Relaxed structures: amorphous SiO2/HfO2 with an oxide layer of 75% Zr and 25% Bi

Each slab has the added oxide between SiO2 below and HfO2 above. Learned potentials melted, quenched and relaxed it. DFT then relaxed only its middle, for up to 12 steps.

A slab (Bi2Hf24O111Si24Zr6), relaxed in r2SCAN:
167
Lattice="10.5 0 0 0 10.5 0 0 0 30" pbc="T T F"
O 3.506 0.895 5.499
O 6.03 0.002 5.626
O 0.724 1.404 5.649
O 8.492 1.073 5.727
O 3.828 8.836 5.938
Si 4.524 10.298 6.162
Si 2.151 1.126 6.382
Si 9.848 1.529 6.506
O 1.508 7.546 6.499
Si 7.138 0.727 6.572
O 4.62 3.964 6.611
O 7.426 4.479 6.555
O 1.972 4.996 6.708
O 9.909 5.659 6.789
O 9.697 3.078 6.913
Si 2.565 8.672 6.982
O 6.497 2.115 7.142
O 1.912 10.171 7.104
Si 6.124 3.7 7.214
Si 0.924 6.165 7.173
O 2.488 2.455 7.278
Si 3.104 3.962 7.278
Si 8.919 4.444 7.261
O 4.598 0.019 7.8
O 9.974 0.565 7.82
O 7.571 10.186 7.755
O 3.237 8.404 8.457
Si 8.942 10.105 8.638
O 3.309 4.565 8.743
O 0.801 6.593 8.743
O 6.092 4.233 8.757
O 8.658 4.427 8.88
O 9.435 8.549 8.872
Si 4.135 9.627 9.085
O 8.021 6.584 9.407
Si 9.668 7.071 9.43
Si 7.331 5.077 9.521
O 8.962 0.136 10.139
O 5.324 9.303 10.131
O 3.142 10.469 10.071
Si 3.006 4.766 10.34
O 6.519 1.125 10.58
O 2.139 3.426 10.656
O 1.379 8.672 10.716
O 2.208 6.073 10.882
O 7.003 4.628 11.017
O 10.134 6.79 10.959
Bi 8.39 1.845 11.117
O 4.394 4.907 11.188
Si 2.073 10.046 11.208
O 1.189 0.908 11.298
Si 5.902 10.322 11.295
Si 1.155 7.198 11.383
Si 1.682 2.375 11.791
Si 5.713 4.491 12.013
O 6.937 9.366 12.108
O 4.87 0.439 12.408
O 0.298 2.946 12.432
O 5.499 2.988 12.543
O 2.57 9.678 12.739
O 2.926 2.232 12.79
O 8.508 0.794 12.938
O 1.292 7.411 13
O 9.4 8.66 13.004
Si 4.477 1.846 13.128
O 8.688 4.355 13.119
Si 8.184 9.715 13.067
O 6.228 5.423 13.253
Si 10.148 3.83 13.605
Si 2.007 8.624 13.837
O 0.668 4.968 14.114
Si 7.588 5.103 14.115
O 4.562 1.833 14.713
O 8.375 6.389 14.732
O 7.842 9.38 14.668
O 3.076 7.926 14.849
O 0.852 9.351 14.786
Zr 9.573 7.969 14.897
O 9.924 3.053 15.023
O 7.214 4.066 15.287
O 0.588 6.82 16.045
Zr 0.476 4.79 16.11
O 6.718 1.375 16.324
Zr 8.249 2.71 16.317
O 9.361 0.976 16.53
O 2.105 1.385 16.471
Zr 7.62 10.119 16.536
Zr 0.714 0.078 16.569
Bi 4.291 0.927 16.555
Zr 2.539 7.193 16.624
O 9.385 8.902 16.85
O 2.291 4.936 16.938
O 2.141 9.093 17.137
O 5.911 9.233 17.076
O 9.358 4.224 17.188
O 4.499 2.272 18.444
O 3.562 7.385 18.461
O 7.695 2.587 18.619
O 7.693 10.343 18.75
O 0.596 10.414 18.748
O 0.593 2.678 18.777
O 4.188 4.817 18.92
O 0.59 5.162 18.895
O 7.665 7.844 18.85
O 0.622 7.854 18.902
Hf 2.279 3.934 18.953
O 7.536 5.046 18.97
O 4.112 10.091 19.008
Hf 9.392 8.93 19.117
Hf 5.978 9.069 19.054
Hf 5.921 3.754 19.207
Hf 9.377 3.877 19.204
Hf 2.327 9.009 19.222
Hf 4.181 1.165 20.295
Hf 7.695 1.191 20.32
Hf 0.663 1.274 20.301
O 2.525 2.355 20.304
Hf 4.039 6.344 20.297
O 5.683 7.533 20.348
Hf 0.607 6.494 20.414
Hf 7.559 6.467 20.36
O 5.931 2.345 20.611
O 9.37 2.342 20.605
O 9.346 7.581 20.647
O 2.331 5.03 20.733
O 2.407 7.598 20.713
O 9.385 10.307 20.736
O 5.833 5.054 20.842
O 9.367 5.103 20.833
O 5.99 10.329 20.751
O 2.301 10.386 20.801
O 0.625 0.976 22.468
O 4.12 0.974 22.472
O 7.623 0.975 22.473
O 0.626 6.224 22.464
O 4.111 6.225 22.464
O 7.616 6.224 22.46
O 0.625 3.698 22.666
O 4.123 3.698 22.664
O 7.627 3.699 22.662
O 0.619 8.95 22.659
O 4.119 8.949 22.665
O 7.62 8.948 22.656
Hf 5.873 4.814 22.946
Hf 9.376 4.813 22.949
Hf 2.373 4.816 22.952
Hf 2.369 10.066 22.953
Hf 5.87 10.066 22.956
Hf 9.371 10.066 22.952
Hf 0.619 7.48 24.049
Hf 4.116 7.476 24.049
Hf 7.618 7.479 24.045
Hf 0.625 2.227 24.056
Hf 4.124 2.229 24.055
Hf 7.626 2.231 24.055
O 2.372 0.935 24.427
O 5.873 0.936 24.429
O 9.378 0.935 24.425
O 2.37 6.186 24.426
O 5.866 6.185 24.415
O 9.37 6.188 24.416
O 2.376 3.378 24.483
O 5.877 3.378 24.475
O 9.374 3.379 24.482
O 2.365 8.629 24.479
O 5.871 8.626 24.477
O 9.366 8.628 24.476

A slab (Bi2Hf24O111Si24Zr6), relaxed in r2SCAN:
167
Lattice="10.5 0 0 0 10.5 0 0 0 29" pbc="T T F"
O 4.682 3.587 5.133
O 3.889 1.062 5.217
O 7.399 4.626 5.245
O 5.248 6.187 5.21
O 4.439 8.883 5.307
O 0.279 1.008 5.65
O 2.062 2.992 5.57
Si 5.783 4.693 5.628
O 9.86 3.636 5.821
Si 3.622 2.554 5.856
O 8.658 9.953 5.906
O 9.553 6.292 5.979
Si 5.192 7.603 6.005
Si 4.602 10.347 6.014
Si 0.587 2.57 6.142
Si 8.778 4.847 6.145
O 6.201 0.14 6.182
O 6.732 8.081 6.282
O 0.325 8.695 6.417
Si 10.162 10.208 6.447
Si 7.301 9.563 6.685
Si 10.303 7.266 7.071
O 5.727 4.439 7.221
O 4.367 7.405 7.375
O 3.867 2.398 7.476
O 4.069 10.345 7.56
O 8.222 4.952 7.692
O 1.017 6.368 7.687
O 0.714 2.523 7.757
O 10.142 0.188 8.001
O 9.318 7.638 8.315
O 7.586 9.566 8.287
Si 6.739 4.906 8.378
Si 4.22 1.172 8.502
O 3.433 5.555 8.69
Si 10.347 1.604 8.768
Si 4.479 6.776 8.849
O 6.104 6.333 8.877
Si 1.829 5.617 9.004
O 8.945 2.381 9.056
Si 8.093 8.281 9.084
O 5.647 1.13 9.229
O 1.592 4.093 9.538
O 3.065 1.531 9.572
O 6.875 3.914 9.614
O 0.651 1.663 10.156
O 1.69 6.769 10.162
O 4.196 7.526 10.226
Si 2.013 2.604 10.271
Si 8.108 3.073 10.281
O 7.567 7.915 10.488
Si 6.014 1.089 10.831
O 7.444 1.84 11.063
Si 2.964 7.004 11.188
O 6.377 10.055 11.167
O 8.854 4.047 11.31
O 4.93 1.775 11.735
O 2.486 2.874 11.755
O 3.101 5.555 11.923
Si 6.981 8.768 11.911
O 2.849 8.147 12.301
O 0.533 4.694 12.43
O 8.46 8.985 12.536
O 0.388 8.194 12.619
Si 9.435 4.764 12.676
O 8.976 6.339 12.706
Si 1.991 5.029 13.033
O 6.005 8.175 12.988
Si 9.419 7.832 13.183
Zr 3.7 2.227 13.353
Si 1.733 7.907 13.472
Bi 6.955 1.824 14.005
O 8.927 4.016 14.015
O 1.759 6.365 13.959
O 5.122 0.743 14.114
O 2.506 3.947 14.114
O 2.251 1.162 14.189
O 5.249 3.393 14.205
O 9.524 8.027 14.768
O 2.009 8.789 14.754
Bi 5.474 9.261 15.011
O 7.397 10.411 15.139
Hf 1.931 10.487 15.668
O 7.198 2.659 15.938
Zr 8.73 4.186 16.096
O 7.079 5.322 16.059
Zr 8.842 9.337 16.093
O 10.462 0.277 16.186
Zr 5.331 3.962 16.168
Zr 2.086 4.175 16.203
O 0.156 4.882 16.151
O 3.726 5.396 16.298
O 7.14 8.165 16.279
O 3.617 2.725 16.381
O 3.781 10.427 16.367
O 1.37 2.741 17.602
Hf 7.052 6.761 17.668
O 9.265 7.961 17.678
O 8.937 2.697 17.802
O 5.588 2.636 17.904
O 1.926 7.731 17.881
O 5.197 7.763 17.856
O 8.746 0.017 17.993
O 1.886 0.195 17.984
Hf 3.894 1.21 17.95
O 5.501 5.255 18.049
O 8.813 5.386 17.985
O 5.638 0.093 18.062
O 1.926 5.201 18.109
Hf 0.077 1.27 18.195
Zr 0.211 6.533 18.26
Hf 3.661 6.488 18.275
Hf 7.206 1.367 18.359
O 3.552 2.732 19.423
O 7.221 7.976 19.4
Hf 1.957 9.141 19.447
Hf 1.809 3.727 19.525
Hf 8.857 3.98 19.543
Hf 5.406 9.096 19.468
Hf 8.929 9.089 19.523
Hf 5.445 3.934 19.57
O 0.09 2.651 19.793
O 7.218 2.686 19.823
O 0.188 7.932 19.76
O 3.633 7.973 19.768
O 3.715 10.49 19.825
O 0.114 5.237 19.914
O 0.129 10.476 19.863
O 7.161 5.18 20.02
O 3.731 5.253 19.955
O 7.225 10.496 19.997
O 1.918 4.085 21.618
O 5.416 4.084 21.618
O 8.912 4.086 21.621
O 1.927 9.335 21.615
O 5.428 9.334 21.619
O 8.923 9.337 21.615
O 1.92 1.364 21.808
O 5.421 1.363 21.815
O 8.92 1.367 21.812
O 1.921 6.613 21.812
O 5.423 6.614 21.814
O 8.922 6.614 21.813
Hf 3.67 0.25 22.098
Hf 7.171 0.25 22.101
Hf 0.17 0.252 22.094
Hf 0.17 5.5 22.101
Hf 3.671 5.5 22.099
Hf 7.17 5.499 22.102
Hf 1.917 2.836 23.201
Hf 5.417 2.838 23.204
Hf 8.917 2.836 23.205
Hf 1.924 8.088 23.2
Hf 5.425 8.087 23.205
Hf 8.924 8.087 23.202
O 0.17 1.689 23.625
O 3.665 1.692 23.624
O 7.169 1.689 23.629
O 0.163 4.132 23.575
O 3.666 4.135 23.576
O 7.161 4.132 23.579
O 0.174 6.941 23.628
O 3.673 6.944 23.624
O 7.175 6.94 23.63
O 0.173 9.383 23.567
O 3.675 9.386 23.576
O 7.176 9.383 23.578

A slab (Bi2Hf24O111Si24Zr6), relaxed in r2SCAN:
167
Lattice="10.5 0 0 0 10.5 0 0 0 29" pbc="T T F"
O 6.951 3.549 5.018
O 6.337 0.711 5.088
O 8.089 6.135 5.344
O 4.456 2.57 5.389
O 9.718 8.455 5.401
Si 6.037 2.273 5.53
O 7.079 8.586 5.57
O 1.895 8.942 5.552
O 0.237 0.528 5.695
Si 8.378 7.651 5.936
O 2.039 2.406 6.025
Si 7.242 4.876 5.991
Si 0.393 9.435 5.994
Si 6.135 9.835 6.01
O 3.613 6.975 6.08
O 4.548 9.423 6.06
O 5.799 5.492 6.384
Si 3.227 8.515 6.407
O 9.952 2.892 6.516
Si 0.662 1.818 6.601
Si 3.451 2.865 6.644
O 3.433 4.455 6.927
Si 4.321 5.8 6.95
O 6.229 2.314 7.127
O 8.01 4.345 7.335
O 8.595 7.397 7.523
O 6.647 10.227 7.507
O 0.296 9.447 7.607
Si 8.977 3.139 7.799
O 2.76 8.645 7.981
Si 6.831 1.205 8.128
O 3.767 2.085 8.062
O 0.946 1.65 8.212
O 8.358 1.677 8.23
O 4.397 6.359 8.447
Si 1.286 8.733 8.669
O 0.512 7.299 8.845
Si 9.346 7.383 8.961
O 9.805 3.641 9.101
O 5.823 1.419 9.494
Si 1.491 0.999 9.638
Si 4.284 2.069 9.584
O 8.743 6.149 9.821
O 9.086 8.757 9.77
O 1.344 9.854 9.846
Si 4.68 6.707 9.99
O 4.161 3.582 10.139
O 3.054 1.126 10.154
O 1.616 4.206 10.306
O 4.446 8.264 10.318
Si 0.216 3.401 10.414
O 6.171 6.261 10.401
O 0.557 1.815 10.667
O 3.517 5.964 10.881
Si 3.063 4.398 11.044
Si 7.653 6.26 11.042
Si 8.601 9.037 11.313
O 7.436 10.099 11.275
O 7.74 2.464 11.616
O 9.974 3.916 11.747
O 8.054 7.596 11.839
Bi 3.031 8.763 11.755
O 7.727 5.069 12.116
Zr 6.419 1.076 12.188
O 4.801 2.18 12.209
O 9.909 9.471 12.188
Si 8.472 3.649 12.368
O 4.648 9.934 12.547
O 2.968 4.087 12.62
O 3.97 7.707 13.537
Si 5.11 8.911 13.73
O 1.546 9.971 13.697
Si 10.38 9.951 13.68
Zr 4.313 3.119 13.909
O 6.677 8.67 13.876
O 8.73 3.405 13.953
O 9.674 0.81 14.142
O 6.665 1.292 14.105
Bi 0.441 4.609 14.347
O 5.899 4.267 14.364
O 9.954 8.756 14.709
O 3.537 1.56 14.932
O 4.785 9.547 15.214
Hf 8.244 1.767 15.258
O 9.265 5.621 15.326
O 1.316 6.375 15.282
Zr 2.777 10.289 15.304
O 3.382 4.519 15.401
Hf 3.643 6.57 15.49
Zr 7.115 5.205 15.601
O 5.622 6.842 15.626
O 1.157 3.233 15.852
Zr 6.701 8.813 15.922
Zr 10.135 7.393 16.041
O 7.655 0.014 16.421
O 1.331 0.475 16.391
O 7.612 3.424 16.418
O 2.782 8.266 16.387
O 8.091 7.499 16.609
Si 0.669 1.907 16.71
O 9.6 1.821 16.793
Hf 2.682 4.075 17.333
O 3.517 5.969 17.43
O 6.635 5.394 17.635
O 0.364 8.278 17.776
O 6.128 8.93 17.998
O 1.383 2.379 18.103
O 1.183 5.377 18.125
Hf 2.178 7.296 18.178
O 6.687 1.869 18.334
O 4.019 3.199 18.434
Hf 7.619 0.059 18.529
Hf 7.561 3.779 18.538
Hf 7.299 7.096 18.635
O 8.677 5.769 19.136
O 9.408 0.501 19.227
O 8.515 8.682 19.166
O 9.386 3.396 19.31
O 4.094 0.358 19.374
O 3.346 8.072 19.445
Hf 5.099 2.029 19.646
Hf 10.383 9.09 19.711
Hf 0.272 1.954 19.773
Hf 10.492 5.237 19.768
Hf 4.936 9.114 19.802
O 0.833 7.207 20.092
O 1.144 0.129 20.226
O 6.502 0.131 20.227
O 6.454 3.621 20.176
O 6.229 7.398 20.21
O 1.215 3.711 20.314
O 5.147 1.971 21.873
O 10.398 1.971 21.867
O 5.147 5.471 21.874
O 10.398 5.472 21.868
O 5.148 8.97 21.873
O 10.399 8.97 21.869
O 2.425 1.966 22.069
O 7.673 1.966 22.069
O 2.425 5.466 22.067
O 7.674 5.467 22.068
O 2.426 8.966 22.065
O 7.676 8.965 22.069
Hf 1.313 0.216 22.352
Hf 6.562 0.215 22.358
Hf 1.313 3.716 22.352
Hf 6.561 3.716 22.357
Hf 1.313 7.216 22.351
Hf 6.562 7.216 22.357
Hf 3.898 1.965 23.458
Hf 9.15 1.966 23.453
Hf 3.897 5.465 23.457
Hf 9.149 5.466 23.454
Hf 3.898 8.964 23.456
Hf 9.15 8.964 23.455
O 5.194 0.218 23.83
O 10.445 0.22 23.825
O 5.194 3.718 23.831
O 10.445 3.717 23.824
O 5.193 7.219 23.831
O 10.446 7.219 23.826
O 2.753 0.216 23.88
O 8.005 0.215 23.881
O 2.753 3.717 23.879
O 8.005 3.716 23.879
O 2.752 7.216 23.879
O 8.005 7.215 23.882

A slab (Bi2Hf24O111Si24Zr6), relaxed in r2SCAN:
167
Lattice="10.5 0 0 0 10.5 0 0 0 29" pbc="T T F"
O 7.549 8.555 5.081
O 10.416 8.448 5.218
O 9.002 6.321 5.262
O 5.518 10.246 5.425
O 6.22 2.295 5.613
Si 8.935 7.883 5.622
O 3.552 1.296 5.722
O 8.865 1.651 5.806
O 2.268 9.375 5.834
O 2.024 6.709 5.875
O 0.997 1.225 5.951
O 0.493 4.634 6.021
Si 5.123 1.172 6.103
O 8.237 4.099 6.072
Si 1.264 8.144 6.121
Si 6.49 9.203 6.16
Si 7.66 2.62 6.325
Si 9.44 5.14 6.291
Si 2.34 0.419 6.357
Si 1.809 5.321 6.741
Si 10.136 1.412 6.776
O 3.163 4.462 7.043
O 5.609 8.139 7.015
O 8.773 8.165 7.231
O 7.305 10.165 7.208
O 9.89 0.076 7.654
O 5.156 1.197 7.741
O 0.75 8.021 7.671
O 10.246 2.674 7.804
O 9.471 5.821 7.768
O 7.465 2.416 7.929
Si 8.641 9.618 7.933
O 2.434 0.303 7.966
O 1.423 5.681 8.294
O 5.323 3.706 8.441
Si 4.047 4.688 8.435
O 4.529 6.225 8.447
Si 0.167 6.698 8.467
Si 5.025 7.752 8.491
Si 6.013 2.256 8.638
O 3.753 8.69 8.908
Si 2.893 10.006 9.336
Si 10.189 2.93 9.417
O 8.387 9.357 9.5
O 6.265 7.767 9.558
O 3.327 4.346 9.841
O 9.559 4.342 9.93
O 10.154 6.925 9.944
O 1.223 2.854 9.967
O 6.109 1.795 10.149
O 9.227 1.859 10.143
O 3.864 0.409 10.311
O 1.619 9.581 10.293
Si 7.247 8.704 10.458
Si 2.11 3.948 10.808
Si 10.13 5.549 10.837
Si 5.358 0.636 10.986
O 6.246 9.823 11.008
O 1.168 5.221 11.153
O 9.889 10.438 11.602
Si 9.366 1.454 11.705
Si 0.704 9.519 11.654
O 7.94 8.051 11.771
O 9.241 5.875 12.141
O 0.128 8.087 12.141
O 2.576 3.472 12.284
O 10.478 2.408 12.429
O 5.187 1.107 12.5
O 8.044 1.542 12.63
Si 9.204 7.449 12.619
O 1.541 10.047 12.936
Bi 3.277 1.551 13.143
O 0.829 5.531 13.83
Zr 0.637 3.498 13.954
O 9.115 7.621 14.238
Zr 8.227 1.731 14.606
O 4.42 2.357 14.812
O 9.368 3.297 14.823
Zr 0.993 10.392 14.837
O 9.506 0.33 14.925
Si 1.918 5.891 14.944
O 3.037 7.05 14.873
O 3.125 10.392 14.992
O 1.347 1.926 15.117
O 2.626 4.418 15.132
O 5.353 5.721 16.029
O 5.482 9.175 16.02
Zr 4.593 0.559 16.082
O 6.726 1.701 16.068
Hf 4.313 3.922 16.121
Zr 9.669 7.332 16.145
Hf 4.47 7.498 16.189
O 0.793 8.937 16.202
O 0.976 6.122 16.278
O 8.391 5.883 16.604
O 4.363 2.237 17.327
O 2.961 0.134 17.637
Bi 1.693 2.223 17.672
O 3.043 4.396 17.734
O 3.103 7.492 17.745
O 8.514 8.296 17.651
O 5.606 4.123 17.939
Hf 6.965 5.634 17.917
Hf 6.525 2.18 18.046
O 5.513 0.259 18.106
O 0.392 0.416 18.099
O 0.392 4.098 18.149
O 5.796 7.436 18.087
O 0.364 7.448 18.21
Hf 1.545 9.201 18.182
Hf 1.55 5.751 18.322
O 7.963 3.584 18.427
O 7.926 0.723 18.499
Hf 6.901 9.297 18.466
Zr 4.021 0.49 19.522
Hf 4.175 4.023 19.529
O 8.234 5.938 19.46
Hf 9.54 0.395 19.598
O 2.88 2.248 19.615
Hf 9.497 4.112 19.566
Hf 4.25 7.437 19.596
Hf 9.399 7.572 19.604
O 2.975 9.173 19.728
O 2.955 5.789 19.811
O 10.265 2.248 20.038
O 5.496 2.262 19.959
O 5.469 5.685 20.025
O 0.284 9.235 20.003
O 5.518 9.157 20.048
O 8.197 9.183 20.002
O 0.231 5.777 20.063
O 4.303 0.485 21.699
O 9.554 0.484 21.691
O 4.298 3.989 21.701
O 9.55 3.992 21.691
O 4.299 7.486 21.701
O 9.55 7.484 21.691
O 1.58 0.481 21.89
O 6.828 0.483 21.892
O 1.578 3.98 21.893
O 6.825 3.985 21.896
O 1.578 7.48 21.895
O 6.827 7.483 21.896
Hf 0.468 2.23 22.175
Hf 5.715 2.233 22.185
Hf 0.464 5.731 22.178
Hf 5.713 5.734 22.186
Hf 0.467 9.229 22.176
Hf 5.716 9.234 22.184
Hf 3.05 0.48 23.282
Hf 8.304 0.482 23.276
Hf 3.048 3.979 23.285
Hf 8.303 3.984 23.279
Hf 3.05 7.479 23.285
Hf 8.304 7.482 23.28
O 9.598 2.236 23.645
O 9.598 9.232 23.647
O 1.903 2.228 23.706
O 4.346 2.233 23.656
O 7.158 2.233 23.706
O 1.902 5.728 23.708
O 4.343 5.734 23.659
O 7.156 5.733 23.709
O 9.596 5.736 23.652
O 1.903 9.232 23.706
O 4.345 9.232 23.656
O 7.157 9.235 23.707

A slab (Bi2Hf24O111Si24Zr6), relaxed in r2SCAN:
167
Lattice="10.5 0 0 0 10.5 0 0 0 29" pbc="T T F"
O 5.884 4.93 5.101
O 6.747 2.186 5.188
O 7.482 9.965 5.254
O 4.007 6.961 5.386
O 6.456 7.503 5.399
O 4.28 2.982 5.55
O 2.08 8.963 5.594
O 2.395 1.121 5.67
O 1.597 6.34 5.723
Si 5.82 3.424 5.757
O 1.711 3.65 5.754
Si 5.43 6.338 5.829
Si 7.099 0.85 6.054
Si 2.645 7.499 6.075
O 8.898 7.745 6.112
Si 7.484 8.54 6.065
Si 2.865 2.581 6.19
O 9.919 5.189 6.173
Si 1.023 4.974 6.365
Si 1.762 10.338 6.424
O 0.201 0.15 6.754
O 5.765 0.5 6.954
Si 9.241 6.435 7.002
O 8.332 1.097 7.074
O 6.34 3.605 7.298
O 5.428 6.012 7.444
O 7.07 8.876 7.613
O 7.943 5.783 7.694
O 2.886 7.628 7.68
O 3.097 2.569 7.79
Si 9.657 0.679 7.884
O 2.472 10.2 7.868
O 1.308 4.886 7.967
Si 6.574 5.019 8.081
O 10.321 6.966 8.124
Si 6.027 9.979 8.204
Si 3.154 8.936 8.602
O 10.076 2.051 8.678
O 4.735 9.194 8.732
O 9.45 9.986 8.951
Si 0.48 5.799 9.065
O 6.637 0.267 9.443
Si 3.29 2.764 9.37
O 4.063 4.212 9.437
O 6.559 5.121 9.74
O 9.612 5.159 9.764
O 1.801 2.812 10.043
O 2.667 8.561 10.098
O 4.193 1.699 10.172
Si 0.337 2.14 10.151
O 1.542 6.17 10.198
Si 4.92 5.043 10.507
Si 9.852 9.897 10.514
Si 8.294 5.586 10.631
O 0.498 0.587 10.674
O 4.176 6.462 10.701
Si 2.667 7.121 10.873
O 8.035 7.101 10.918
Zr 5.933 1.099 11.069
O 0.021 8.527 11.06
O 7.447 2.299 11.284
O 10.006 2.87 11.308
O 8.616 10.066 11.57
O 5.268 4.206 11.784
O 8.238 4.661 11.925
Si 8.597 3.057 12.103
O 5.696 10.044 12.318
O 2.304 7.38 12.42
Bi 9.014 8.233 12.559
Bi 2.031 10.279 12.718
O 5.171 1.768 13.273
O 3.253 5.237 13.473
Si 5.245 0.189 13.743
O 1.671 1.512 13.717
O 8.628 2.692 13.658
Zr 4.644 3.843 13.679
O 0.521 9.3 13.845
Si 2.366 6.533 13.87
O 3.744 10.11 14.164
O 0.909 6.24 14.498
O 6.215 4.379 14.788
O 3.209 7.506 14.854
O 6.03 10.025 15.01
O 8.81 9.277 15.136
O 3.522 3.136 15.193
Si 10.411 9.505 15.35
Zr 7.912 3.104 15.498
Hf 1.782 2.065 15.61
O 0.695 3.738 15.627
O 5.955 7.565 15.635
O 8.547 5.179 15.793
Zr 4.309 8.813 15.765
O 0.22 0.511 15.93
O 6.391 1.926 15.98
Zr 0.121 5.428 16.246
Hf 6.567 5.782 16.389
O 0.396 8.396 16.417
Hf 7.325 9.054 16.485
O 3.397 1.129 16.678
Zr 4.865 2.981 16.739
O 4.631 5.115 16.679
O 8.877 2.434 17.095
O 1.751 6.177 17.446
O 6.804 4.022 17.494
O 7.673 7.235 17.507
O 3.248 8.649 17.481
O 1.199 2.232 17.73
O 5.716 9.328 17.682
O 8.202 10.297 17.903
Hf 9.965 0.952 17.96
O 10 4.575 18.339
Hf 3.394 5.293 18.343
Hf 1.246 8.152 18.256
O 3.753 3.264 18.364
O 1.059 10.22 18.417
Hf 2.732 0.896 18.578
Hf 8.23 3.538 18.901
O 4.728 6.595 18.933
O 10.056 7.649 19.081
Hf 4.353 8.483 19.174
O 4.514 0.174 19.324
Hf 6.531 0.127 19.37
O 9.739 2.183 19.538
Hf 0.868 3.484 19.513
Hf 8.265 7.147 19.462
O 7.168 1.929 19.727
O 2.116 5.046 19.879
O 7.769 5.279 19.883
O 2.514 8.568 19.861
O 7.142 8.772 19.958
O 2.105 1.977 20.058
O 0.75 0.078 21.619
O 6.001 0.075 21.622
O 0.746 3.565 21.63
O 5.997 3.565 21.623
O 0.748 7.064 21.619
O 5.999 7.065 21.617
O 3.274 0.068 21.81
O 8.524 0.071 21.818
O 3.271 3.564 21.824
O 8.522 3.568 21.827
O 3.27 7.062 21.808
O 8.521 7.069 21.815
Hf 2.154 1.815 22.109
Hf 7.406 1.819 22.111
Hf 2.154 5.312 22.109
Hf 7.406 5.317 22.106
Hf 2.159 8.816 22.096
Hf 7.409 8.82 22.105
Hf 4.74 0.065 23.201
Hf 9.994 0.069 23.204
Hf 4.742 3.563 23.206
Hf 9.99 3.567 23.213
Hf 4.739 7.062 23.196
Hf 9.99 7.068 23.202
O 0.782 1.815 23.583
O 3.591 1.811 23.635
O 6.03 1.817 23.581
O 8.842 1.818 23.64
O 0.781 5.32 23.58
O 3.592 5.318 23.632
O 6.03 5.316 23.573
O 8.841 5.323 23.634
O 0.782 8.82 23.564
O 3.591 8.813 23.622
O 6.03 8.816 23.568
O 8.843 8.819 23.633
